Relaxed structures from a DFT study of an O dangling bond (backed by one Si) near the interface of SiO2 on the polar faces of 4H-SiC

They can include metastable forms and reference structures, such as a clean host or a free molecule. Learned potentials proposed many of the starting structures, and made any amorphous part.

A reaction's end (C91H10O63Si120), relaxed in r2SCAN:
284
Lattice="11.0972 0 0 -0.4268 11.089 0 -0.8096 0.6209 25.9901" pbc="T T T"
C 4.066 4.63 0.498
C 4.934 1.63 0.641
C 3.176 7.618 0.62
C 7.966 1.034 0.728
C 0.978 5.294 0.721
C 6.163 6.856 0.694
C 8.281 9.02 0.696
C 10.857 0.1 0.765
C 1.89 2.374 0.753
C 10.018 3.045 0.784
C 7.038 3.882 0.77
C 9.189 6.059 0.807
C 0.188 8.28 0.796
C 5.308 9.809 0.776
C 2.323 10.552 0.752
Si 3.629 2.892 1.228
Si 2.759 5.846 1.164
Si 6.6 2.167 1.339
Si 5.743 5.123 1.287
Si 7.859 7.313 1.345
Si 4.883 8.078 1.326
Si 1.9 8.81 1.336
Si 7.038 10.314 1.263
Si 1.465 0.652 1.375
Si 0.611 3.571 1.377
Si 8.742 4.31 1.385
Si -0.22 6.576 1.428
Si 9.988 9.489 1.374
Si 4.038 11.035 1.354
Si 9.638 1.356 1.489
C 2.756 5.834 3.119
C 6.599 2.142 3.227
C 3.624 2.89 3.156
C 5.733 5.102 3.188
C 7.881 7.309 3.227
C 4.883 8.063 3.21
C 1.91 8.796 3.225
C 7.039 10.303 3.184
C 4.04 11.027 3.234
C 1.474 0.659 3.254
C 9.607 1.378 3.324
C 0.624 3.6 3.256
C 8.74 4.347 3.257
C -0.216 6.562 3.282
C 10.005 9.51 3.254
Si 5.315 3.377 3.835
Si 2.346 4.116 3.815
Si 7.443 5.585 3.848
Si 4.454 6.332 3.817
Si 1.502 7.062 3.845
Si 6.597 8.562 3.829
Si 6.176 0.419 3.854
Si 3.19 1.169 3.85
Si 0.215 1.886 3.914
Si 8.303 2.623 3.883
Si 10.45 4.834 3.885
Si 9.587 7.794 3.883
Si 3.612 9.297 3.858
Si 0.624 10.016 3.874
Si 8.731 10.741 3.892
C 6.175 0.407 5.747
C 5.318 3.37 5.737
C 2.348 4.115 5.728
C 7.447 5.585 5.74
C 4.459 6.333 5.722
C 1.499 7.063 5.741
C 6.595 8.555 5.73
C 3.189 1.162 5.754
C 0.206 1.886 5.789
C 8.302 2.621 5.764
C 10.448 4.838 5.764
C 9.59 7.796 5.765
C 3.613 9.294 5.753
C 0.627 10.019 5.769
C 8.729 10.744 5.773
Si 1.487 0.658 6.399
Si 9.584 1.384 6.382
Si 6.591 2.127 6.373
Si 3.618 2.882 6.382
Si 0.645 3.617 6.376
Si 8.733 4.35 6.367
Si 5.735 5.1 6.356
Si 2.768 5.834 6.377
Si -0.211 6.568 6.367
Si 7.87 7.317 6.358
Si 4.89 8.057 6.366
Si 1.913 8.788 6.384
Si 10.016 9.521 6.394
Si 7.02 10.267 6.39
Si 4.042 11.016 6.386
C 8.736 4.346 8.245
C 5.732 5.101 8.239
C -0.206 6.571 8.243
C 7.867 7.322 8.234
C 1.485 0.66 8.289
C 9.582 1.381 8.255
C 6.586 2.117 8.257
C 3.619 2.875 8.282
C 0.65 3.617 8.255
C 2.765 5.832 8.275
C 4.891 8.055 8.262
C 1.913 8.787 8.275
C 10.017 9.525 8.278
C 7.019 10.27 8.283
C 4.04 11.011 8.284
Si 10.045 3.096 8.849
Si 6.997 3.848 8.836
Si 9.168 6.103 8.823
Si 7.879 0.908 8.915
Si 4.888 1.642 8.938
Si 1.916 2.391 8.923
Si 4.039 4.598 8.916
Si 1.059 5.335 8.906
Si 6.168 6.821 8.886
Si 3.194 7.556 8.915
Si 0.204 8.291 8.898
Si 8.302 9.036 8.901
Si 5.314 9.774 8.921
Si 2.337 10.513 8.915
Si -0.658 11.257 8.906
C 10.056 3.083 10.712
C 6.989 3.839 10.687
C 9.167 6.107 10.671
C 7.883 0.912 10.827
C 1.913 2.398 10.831
C 4.043 4.598 10.825
C 1.058 5.329 10.815
C 6.169 6.819 10.783
C 3.197 7.556 10.822
C 0.199 8.284 10.789
C 8.3 9.035 10.795
C 5.314 9.773 10.827
C 2.333 10.513 10.806
C -0.662 11.264 10.799
C 4.885 1.639 10.869
Si 8.737 4.343 11.104
Si 1.477 0.664 11.414
Si 5.775 5.082 11.393
Si -0.25 6.547 11.39
Si 7.885 7.287 11.383
Si 1.902 8.788 11.423
Si 10.019 9.533 11.395
Si 7.025 10.268 11.445
Si 9.591 1.413 11.457
Si 6.61 2.155 11.453
Si 3.606 2.89 11.504
Si 0.609 3.61 11.457
Si 2.769 5.831 11.456
Si 4.905 8.049 11.466
Si 4.027 10.987 11.485
C 8.743 4.325 12.828
C 1.48 0.665 13.273
C 5.819 5.07 13.276
C -0.276 6.516 13.286
C 7.904 7.257 13.275
C 1.883 8.784 13.3
C 10.022 9.546 13.264
C 7.025 10.266 13.337
C 9.587 1.436 13.441
C 6.624 2.168 13.385
C 0.568 3.612 13.412
C 2.786 5.845 13.363
C 4.921 8.041 13.411
C 4.025 10.968 13.411
C 3.587 2.909 13.47
Si 7.641 5.427 13.802
Si 9.605 7.795 13.824
Si 8.36 2.868 13.889
Si 10.2 4.781 13.854
Si 4.555 6.286 13.93
Si 1.423 7.059 13.898
Si 0.621 10.032 13.893
Si 8.735 10.758 13.942
Si 6.176 0.421 13.969
Si 3.167 1.135 13.971
Si 0.228 1.862 14.001
Si 5.353 3.403 13.972
Si 2.248 4.182 14.049
Si 6.666 8.509 13.963
Si 3.56 9.202 14.045
C 8.724 4.401 15.154
H 1.255 7.129 15.344
O 9.559 7.901 15.451
O 0.671 10.202 15.541
O 6.08 0.458 15.586
O 2.959 1.014 15.603
O 5.52 3.62 15.606
O 4.78 6.152 15.562
O 6.998 8.526 15.597
O 8.746 10.474 15.574
O 0.429 1.651 15.665
O 1.986 4.465 15.666
O 3.33 8.924 15.666
Si 8.507 8.948 16.114
Si 1.53 0.536 16.23
H 8.706 4.448 16.239
Si 5.179 4.907 16.533
H 10.409 1.836 17.141
Si 2.387 5.114 17.106
O 2.418 6.731 17.104
Si 3.064 8.224 17.124
Si 6.201 0.753 17.154
O 7.454 1.746 17.381
O 3.87 4.553 17.416
O 4.87 1.494 17.725
O 6.259 5.288 17.669
O 8.818 8.836 17.662
O 4.52 8.131 17.813
O 1.221 11.498 17.832
O 5.985 10.389 17.852
O 10.032 1.633 18.009
O 2.08 9.096 18.075
O 1.492 4.557 18.335
Si 8.597 2.224 18.42
O 8.688 3.846 18.462
Si 5.552 9.041 18.643
H 8.658 10.748 18.665
O 8.969 6.476 18.752
Si 1.476 10.322 18.949
Si 8.403 7.975 18.952
O 6.791 8.082 19.032
Si 4.554 2.218 19.145
H 8.034 10.709 19.05
O 2.992 2.594 19.313
Si 5.869 5.045 19.266
O 5.477 3.49 19.429
Si 8.686 5.077 19.512
Si 1.885 3.704 19.672
H 4.817 5.942 19.734
O 0.056 10.035 19.661
O 8.16 1.682 19.882
O 4.847 9.518 20.005
O 0.54 3.001 20.239
O 7.209 5.24 20.157
O 2.51 10.664 20.171
O 4.996 1.136 20.254
O 9.047 8.596 20.285
O 9.771 4.825 20.673
Si 4.066 10.754 20.67
Si 10.074 9.717 20.826
O 2.439 4.682 20.874
Si 8.684 1.227 21.335
Si -0.495 3.607 21.343
O 9.231 11.014 21.308
O 1.056 6.737 21.744
O 9.594 2.468 21.846
O -0.248 9.054 22.088
O 7.358 0.962 22.246
Si 1.668 5.291 22.171
O 4.528 10.686 22.223
O 0.433 4.265 22.518
Si 0.189 7.661 22.756
Si 5.626 11.534 23.08
O 9.97 6.803 23.198
O 2.557 5.561 23.497
O 5.22 1.577 23.845
O 1.138 7.932 24.047
O 8.846 4.457 24.097
O 4.077 3.7 24.209
O 9.795 2.034 24.35
O 5.099 5.979 24.313
O 3.942 8.168 24.264
O 6.684 8.243 24.273
O 2.406 10.114 24.333
O 8.708 10.38 24.329
O 6.157 10.647 24.309
O 0.004 11.216 24.334
O 2.616 1.578 24.363
Si 9.601 5.877 24.466
Si 3.685 5.183 24.602
Si 4.064 2.207 24.75
Si 5.33 7.506 24.816
Si 2.448 8.556 24.762
Si 7.319 9.669 24.833
Si 1.504 11.309 24.901
Si 9.642 11.618 24.894
Si 8.809 3.122 25.049
O 7.456 2.137 25.319
O -0.083 5.664 25.28
O 8.556 6.76 25.349
H 0.998 3.005 25.648
H 6.262 4.492 25.666
H -0.642 8.854 25.691
H 4.466 10.441 25.674

A reaction's end (C91H10O63Si120), relaxed in r2SCAN:
284
Lattice="11.0972 0 0 -0.4268 11.089 0 -0.8096 0.6209 25.9901" pbc="T T T"
C 4.056 4.632 0.499
C 4.926 1.633 0.649
C 3.165 7.622 0.62
C 7.956 1.038 0.729
C 0.968 5.298 0.72
C 6.153 6.86 0.693
C 8.272 9.023 0.696
C 10.843 0.11 0.759
C 1.881 2.379 0.755
C 10.01 3.049 0.776
C 7.029 3.887 0.77
C 9.179 6.063 0.807
C 0.179 8.287 0.796
C 5.298 9.814 0.779
C 2.313 10.556 0.759
Si 3.62 2.896 1.232
Si 2.75 5.851 1.165
Si 6.592 2.173 1.343
Si 5.734 5.127 1.288
Si 7.849 7.317 1.346
Si 4.873 8.083 1.327
Si 1.891 8.814 1.339
Si 7.029 10.318 1.265
Si 1.454 0.659 1.375
Si 0.601 3.576 1.377
Si 8.733 4.314 1.383
Si -0.229 6.582 1.428
Si 9.978 9.496 1.372
Si 4.029 11.04 1.361
Si 9.627 1.363 1.49
C 2.748 5.841 3.119
C 6.592 2.149 3.229
C 3.616 2.897 3.159
C 5.725 5.109 3.188
C 7.873 7.317 3.228
C 4.875 8.07 3.211
C 1.902 8.802 3.227
C 7.031 10.31 3.185
C 4.032 11.034 3.238
C 1.465 0.666 3.255
C 9.599 1.387 3.324
C 0.616 3.607 3.256
C 8.733 4.354 3.256
C -0.224 6.57 3.281
C 9.997 9.519 3.253
Si 5.307 3.385 3.838
Si 2.338 4.124 3.817
Si 7.436 5.592 3.849
Si 4.446 6.339 3.818
Si 1.494 7.07 3.846
Si 6.589 8.569 3.831
Si 6.169 0.427 3.856
Si 3.182 1.177 3.853
Si 0.207 1.894 3.915
Si 8.296 2.631 3.885
Si 10.442 4.842 3.886
Si 9.579 7.802 3.883
Si 3.604 9.304 3.861
Si 0.616 10.024 3.876
Si 8.724 10.749 3.893
C 6.169 0.416 5.749
C 5.312 3.38 5.738
C 2.342 4.125 5.729
C 7.441 5.595 5.74
C 4.453 6.342 5.723
C 1.492 7.072 5.742
C 6.589 8.565 5.731
C 3.183 1.172 5.755
C 0.2 1.897 5.79
C 8.296 2.631 5.765
C 10.442 4.849 5.764
C 9.584 7.806 5.765
C 3.607 9.303 5.755
C 0.621 10.029 5.77
C 8.723 10.754 5.774
Si 1.481 0.668 6.401
Si 9.578 1.395 6.384
Si 6.585 2.137 6.375
Si 3.612 2.893 6.383
Si 0.639 3.629 6.378
Si 8.727 4.361 6.37
Si 5.729 5.11 6.358
Si 2.762 5.844 6.379
Si -0.217 6.578 6.369
Si 7.864 7.327 6.36
Si 4.884 8.066 6.368
Si 1.907 8.797 6.387
Si 10.01 9.531 6.396
Si 7.015 10.277 6.393
Si 4.036 11.026 6.387
C 8.732 4.36 8.247
C 5.727 5.113 8.242
C -0.212 6.584 8.245
C 7.863 7.334 8.236
C 1.48 0.672 8.29
C 9.578 1.394 8.256
C 6.582 2.129 8.258
C 3.614 2.888 8.283
C 0.645 3.631 8.256
C 2.76 5.844 8.277
C 4.887 8.066 8.264
C 1.908 8.799 8.277
C 10.012 9.538 8.28
C 7.015 10.282 8.284
C 4.036 11.023 8.284
Si 6.994 3.861 8.839
Si 9.163 6.117 8.828
Si 7.875 0.92 8.916
Si 4.884 1.654 8.939
Si 1.911 2.404 8.925
Si 10.04 3.109 8.851
Si 4.035 4.611 8.918
Si 1.054 5.35 8.91
Si 6.165 6.833 8.889
Si 3.189 7.569 8.917
Si 0.199 8.304 8.902
Si 8.298 9.049 8.904
Si 5.31 9.787 8.922
Si 2.333 10.525 8.916
Si -0.663 11.269 8.909
C 10.053 3.099 10.712
C 6.987 3.852 10.69
C 9.164 6.123 10.677
C 7.881 0.926 10.826
C 1.91 2.413 10.83
C 4.04 4.612 10.826
C 1.054 5.348 10.819
C 6.168 6.833 10.787
C 3.194 7.572 10.823
C 0.196 8.3 10.793
C 8.298 9.049 10.799
C 5.312 9.788 10.827
C 2.33 10.527 10.804
C -0.665 11.278 10.8
C 4.883 1.654 10.868
Si 8.734 4.358 11.109
Si 1.476 0.678 11.414
Si 5.773 5.096 11.395
Si -0.255 6.565 11.402
Si 7.884 7.303 11.394
Si 1.898 8.805 11.425
Si 10.016 9.548 11.403
Si 7.023 10.283 11.445
Si 9.59 1.43 11.458
Si 6.609 2.167 11.455
Si 3.603 2.903 11.505
Si 0.606 3.627 11.458
Si 2.767 5.848 11.458
Si 4.904 8.064 11.467
Si 4.024 11.002 11.484
C 8.741 4.343 12.832
C 1.481 0.681 13.268
C 5.818 5.083 13.277
C -0.282 6.539 13.304
C 7.903 7.275 13.291
C 1.88 8.803 13.302
C 10.019 9.563 13.272
C 7.025 10.284 13.334
C 9.589 1.458 13.433
C 6.624 2.18 13.388
C 0.569 3.634 13.406
C 2.787 5.864 13.365
C 4.922 8.058 13.41
C 4.024 10.985 13.407
C 3.586 2.922 13.47
Si 7.64 5.442 13.809
Si 8.363 2.882 13.893
Si 10.199 4.797 13.859
Si 4.558 6.302 13.929
Si 1.423 7.078 13.903
Si 9.599 7.82 13.855
Si 0.618 10.055 13.898
Si 8.734 10.785 13.94
Si 6.174 0.432 13.969
Si 3.163 1.147 13.979
Si 0.232 1.884 14
Si 5.352 3.414 13.968
Si 2.25 4.197 14.041
Si 6.665 8.531 13.971
Si 3.561 9.222 14.034
C 8.723 4.411 15.157
H 1.259 7.152 15.35
O 9.541 7.948 15.487
O 0.656 10.231 15.546
O 6.069 0.442 15.587
O 2.96 1.015 15.613
O 0.454 1.7 15.639
O 5.521 3.623 15.603
O 4.8 6.166 15.562
O 6.99 8.565 15.606
O 8.733 10.522 15.571
O 2.005 4.485 15.66
O 3.341 8.95 15.654
Si 8.49 9.012 16.135
Si 1.503 0.577 16.226
H 8.709 4.446 16.243
Si 5.197 4.914 16.525
Si 6.266 0.742 17.146
Si 2.412 5.142 17.088
O 2.451 6.756 17.092
Si 3.08 8.254 17.107
O 7.549 1.716 17.299
O 3.89 4.575 17.417
O 6.288 5.273 17.66
O 8.763 8.959 17.704
O 1.627 0.44 17.839
O 4.954 1.487 17.758
O 4.531 8.188 17.806
O 6.094 10.394 17.864
O 2.068 9.111 18.04
O 10.033 1.466 18.077
O 1.511 4.597 18.318
Si 8.614 2.13 18.435
H -0.286 1.803 18.532
O 8.753 3.752 18.534
Si 5.591 9.061 18.639
O 8.961 6.466 18.678
Si 8.401 7.972 18.926
Si 1.475 10.326 18.925
O 6.787 8.047 19.035
Si 4.574 2.227 19.153
O 3 2.603 19.266
Si 5.89 5.056 19.257
O 5.478 3.508 19.447
Si 8.712 5.072 19.479
Si 1.902 3.721 19.634
H 4.849 5.967 19.722
O 0.065 10.034 19.654
O 8.034 1.498 19.82
O 4.893 9.56 19.996
O 0.515 3.014 20.126
O 7.241 5.236 20.133
O 2.528 10.649 20.137
O 4.959 1.17 20.304
O 9.066 8.557 20.264
O 9.803 4.871 20.649
Si 4.071 10.762 20.669
Si 10.08 9.688 20.806
O 2.437 4.654 20.87
Si 8.627 1.163 21.282
Si -0.512 3.595 21.272
O 9.197 10.969 21.263
H 1.558 0.949 21.602
O 9.545 2.447 21.694
O 1.041 6.695 21.747
O -0.244 9.033 22.072
H 1.064 1.013 22.151
Si 1.651 5.249 22.168
O 4.51 10.667 22.227
O 7.343 0.938 22.255
O 0.426 4.192 22.469
Si 0.188 7.642 22.751
Si 5.605 11.517 23.087
O 9.963 6.795 23.197
O 2.527 5.512 23.502
O 5.201 1.56 23.849
O 1.141 7.921 24.036
O 8.836 4.456 24.09
O 4.097 3.697 24.22
O 9.766 2.029 24.308
O 5.074 5.987 24.305
O 3.933 8.181 24.262
O 6.676 8.239 24.273
O 2.385 10.119 24.332
O 8.695 10.38 24.326
O 6.14 10.638 24.318
O -0.01 11.221 24.347
O 2.603 1.588 24.382
Si 9.588 5.876 24.467
Si 3.673 5.175 24.605
Si 4.059 2.206 24.76
Si 5.317 7.51 24.816
Si 2.438 8.562 24.761
Si 7.309 9.665 24.836
Si 1.492 11.315 24.911
Si 9.622 11.623 24.889
Si 8.798 3.119 25.04
O 7.446 2.135 25.319
O -0.094 5.665 25.278
O 8.544 6.76 25.348
H 0.991 3.011 25.649
H 6.251 4.495 25.665
H -0.649 8.862 25.69
H 4.454 10.447 25.677

A reaction's end (C91H10O63Si120), relaxed in r2SCAN:
284
Lattice="11.0972 0 0 -0.4268 11.089 0 -0.8096 0.6209 25.9901" pbc="T T T"
C 4.059 4.633 0.499
C 4.932 1.633 0.646
C 3.169 7.623 0.621
C 7.96 1.039 0.729
C 0.971 5.299 0.721
C 6.157 6.861 0.693
C 8.274 9.025 0.695
C 10.848 0.11 0.76
C 1.885 2.379 0.754
C 10.013 3.049 0.778
C 7.032 3.888 0.77
C 9.182 6.064 0.807
C 0.182 8.287 0.796
C 5.302 9.814 0.777
C 2.317 10.557 0.758
Si 3.625 2.896 1.229
Si 2.753 5.851 1.164
Si 6.596 2.173 1.342
Si 5.737 5.127 1.287
Si 7.852 7.319 1.344
Si 4.876 8.083 1.326
Si 1.895 8.815 1.338
Si 7.032 10.319 1.264
Si 1.458 0.659 1.375
Si 0.605 3.577 1.376
Si 8.737 4.315 1.383
Si -0.226 6.583 1.428
Si 9.981 9.497 1.371
Si 4.034 11.041 1.358
Si 9.631 1.363 1.489
C 2.75 5.841 3.12
C 6.594 2.149 3.23
C 3.619 2.897 3.157
C 5.728 5.109 3.188
C 7.875 7.317 3.227
C 4.878 8.07 3.21
C 1.904 8.802 3.227
C 7.034 10.31 3.185
C 4.035 11.034 3.237
C 1.467 0.666 3.255
C 9.601 1.386 3.324
C 0.618 3.607 3.256
C 8.735 4.354 3.256
C -0.222 6.57 3.282
C 9.999 9.519 3.253
Si 5.309 3.385 3.836
Si 2.34 4.124 3.815
Si 7.438 5.592 3.848
Si 4.448 6.339 3.817
Si 1.496 7.07 3.846
Si 6.591 8.569 3.83
Si 6.171 0.427 3.856
Si 3.184 1.177 3.851
Si 0.21 1.894 3.915
Si 8.298 2.631 3.885
Si 10.444 4.842 3.885
Si 9.581 7.802 3.882
Si 3.606 9.304 3.86
Si 0.618 10.024 3.874
Si 8.726 10.749 3.892
C 6.17 0.416 5.749
C 5.313 3.38 5.738
C 2.343 4.124 5.729
C 7.442 5.595 5.741
C 4.454 6.342 5.723
C 1.493 7.072 5.743
C 6.59 8.564 5.731
C 3.184 1.172 5.755
C 0.2 1.896 5.79
C 8.297 2.631 5.766
C 10.443 4.848 5.765
C 9.584 7.806 5.765
C 3.607 9.302 5.755
C 0.621 10.028 5.77
C 8.724 10.754 5.774
Si 1.481 0.668 6.4
Si 9.579 1.395 6.383
Si 6.586 2.137 6.374
Si 3.613 2.892 6.382
Si 0.64 3.628 6.378
Si 8.727 4.36 6.37
Si 5.729 5.11 6.357
Si 2.762 5.843 6.378
Si -0.217 6.577 6.369
Si 7.864 7.327 6.36
Si 4.885 8.066 6.367
Si 1.907 8.797 6.386
Si 10.01 9.531 6.396
Si 7.015 10.277 6.392
Si 4.037 11.025 6.386
C 8.731 4.359 8.247
C 5.727 5.113 8.242
C -0.212 6.583 8.245
C 7.862 7.334 8.236
C 1.479 0.671 8.29
C 9.577 1.393 8.256
C 6.582 2.128 8.258
C 3.614 2.887 8.282
C 0.644 3.63 8.257
C 2.759 5.843 8.277
C 4.887 8.065 8.263
C 1.907 8.798 8.277
C 10.011 9.537 8.28
C 7.015 10.281 8.284
C 4.035 11.022 8.284
Si 6.993 3.86 8.838
Si 9.162 6.116 8.829
Si 7.874 0.919 8.915
Si 4.883 1.654 8.938
Si 1.91 2.403 8.924
Si 10.039 3.108 8.851
Si 4.034 4.61 8.917
Si 1.053 5.348 8.911
Si 6.164 6.833 8.889
Si 3.189 7.568 8.916
Si 0.198 8.303 8.902
Si 8.297 9.047 8.904
Si 5.309 9.786 8.921
Si 2.332 10.524 8.915
Si -0.664 11.268 8.908
C 10.05 3.098 10.713
C 6.985 3.851 10.69
C 9.162 6.122 10.678
C 7.878 0.925 10.827
C 1.907 2.412 10.831
C 4.038 4.612 10.825
C 1.051 5.346 10.822
C 6.166 6.832 10.787
C 3.193 7.57 10.823
C 0.193 8.298 10.793
C 8.296 9.048 10.8
C 5.31 9.786 10.827
C 2.327 10.527 10.804
C -0.668 11.277 10.801
C 4.88 1.653 10.867
Si 8.732 4.357 11.109
Si 1.472 0.678 11.413
Si 5.771 5.095 11.394
Si -0.258 6.564 11.403
Si 7.882 7.302 11.395
Si 1.896 8.802 11.423
Si 10.013 9.545 11.402
Si 7.02 10.282 11.446
Si 9.587 1.428 11.456
Si 6.606 2.166 11.454
Si 3.601 2.903 11.502
Si 0.604 3.624 11.459
Si 2.764 5.847 11.458
Si 4.902 8.063 11.467
Si 4.022 11.001 11.481
C 8.739 4.342 12.834
C 1.476 0.68 13.271
C 5.815 5.083 13.275
C -0.286 6.537 13.306
C 7.9 7.274 13.293
C 1.878 8.8 13.299
C 10.016 9.562 13.273
C 7.02 10.283 13.336
C 9.584 1.456 13.436
C 6.62 2.179 13.387
C 0.564 3.628 13.414
C 2.783 5.862 13.365
C 4.919 8.057 13.411
C 4.019 10.984 13.403
C 3.583 2.923 13.465
Si 7.636 5.441 13.809
Si 8.355 2.882 13.891
Si 10.195 4.796 13.861
Si 4.554 6.301 13.93
Si 1.42 7.076 13.904
Si 9.596 7.818 13.858
Si 0.617 10.048 13.893
Si 8.729 10.781 13.938
Si 6.168 0.432 13.97
Si 3.163 1.15 13.968
Si 0.225 1.877 13.999
Si 5.348 3.414 13.967
Si 2.247 4.197 14.045
Si 6.662 8.53 13.974
Si 3.557 9.22 14.036
C 8.719 4.409 15.159
H 1.258 7.152 15.351
O 9.538 7.952 15.489
O 0.671 10.216 15.54
O 6.049 0.445 15.587
O 2.958 1.032 15.6
O 5.513 3.622 15.6
O 4.794 6.164 15.56
O 6.989 8.57 15.608
O 8.735 10.527 15.572
O 0.428 1.664 15.662
O 1.992 4.481 15.662
O 3.332 8.951 15.655
Si 8.488 9.016 16.142
Si 1.531 0.55 16.228
H 8.699 4.45 16.245
Si 5.187 4.911 16.525
Si 6.212 0.759 17.149
H 10.386 1.751 17.097
Si 2.402 5.136 17.095
O 2.455 6.75 17.088
Si 3.079 8.25 17.111
O 7.433 1.802 17.319
O 3.879 4.562 17.41
O 6.273 5.281 17.657
O 8.763 8.967 17.708
O 4.872 1.456 17.755
O 4.536 8.194 17.796
O 1.223 11.507 17.829
O 6.082 10.415 17.863
O 9.998 1.526 17.954
O 2.071 9.097 18.054
O 1.499 4.6 18.323
Si 8.593 2.159 18.388
O 8.719 3.779 18.53
Si 5.585 9.076 18.636
O 8.947 6.483 18.698
Si 8.394 7.991 18.939
Si 1.474 10.319 18.933
O 6.782 8.068 19.037
Si 4.538 2.222 19.151
O 2.972 2.603 19.282
Si 5.868 5.047 19.251
O 5.469 3.492 19.418
Si 8.687 5.085 19.492
Si 1.868 3.718 19.646
H 4.816 5.947 19.713
O 0.062 10.023 19.65
O 8.141 1.454 19.776
O 4.88 9.565 19.99
O 7.21 5.243 20.136
O 2.519 10.649 20.148
O 0.493 3.039 20.163
O 4.952 1.174 20.302
O 9.051 8.586 20.276
O 9.77 4.886 20.668
Si 4.063 10.766 20.671
Si 10.088 9.698 20.817
O 2.428 4.655 20.876
Si 8.657 1.169 21.276
Si -0.533 3.615 21.29
O 9.235 10.983 21.306
H 1.552 0.987 21.591
O 9.518 2.474 21.722
O 1.048 6.704 21.75
O -0.232 9.035 22.076
O 7.341 0.937 22.212
H 1.085 1.028 22.165
Si 1.646 5.252 22.172
O 4.511 10.669 22.226
O 0.404 4.221 22.49
Si 0.192 7.644 22.755
Si 5.616 11.523 23.069
O 9.964 6.801 23.2
O 2.527 5.513 23.506
O 5.215 1.568 23.837
O 1.142 7.92 24.044
O 8.835 4.46 24.093
O 4.104 3.7 24.22
O 9.771 2.031 24.314
O 5.078 5.988 24.306
O 3.936 8.181 24.263
O 6.677 8.244 24.274
O 2.389 10.118 24.333
O 8.705 10.378 24.328
O 6.156 10.649 24.303
O -0.003 11.226 24.347
O 2.615 1.586 24.381
Si 9.591 5.878 24.466
Si 3.675 5.176 24.603
Si 4.071 2.205 24.754
Si 5.32 7.511 24.815
Si 2.441 8.561 24.762
Si 7.314 9.669 24.831
Si 1.5 11.316 24.909
Si 9.629 11.625 24.889
Si 8.801 3.122 25.04
O 7.449 2.138 25.32
O -0.093 5.664 25.28
O 8.548 6.763 25.349
H 0.994 3.011 25.649
H 6.254 4.495 25.665
H -0.646 8.862 25.691
H 4.459 10.447 25.674
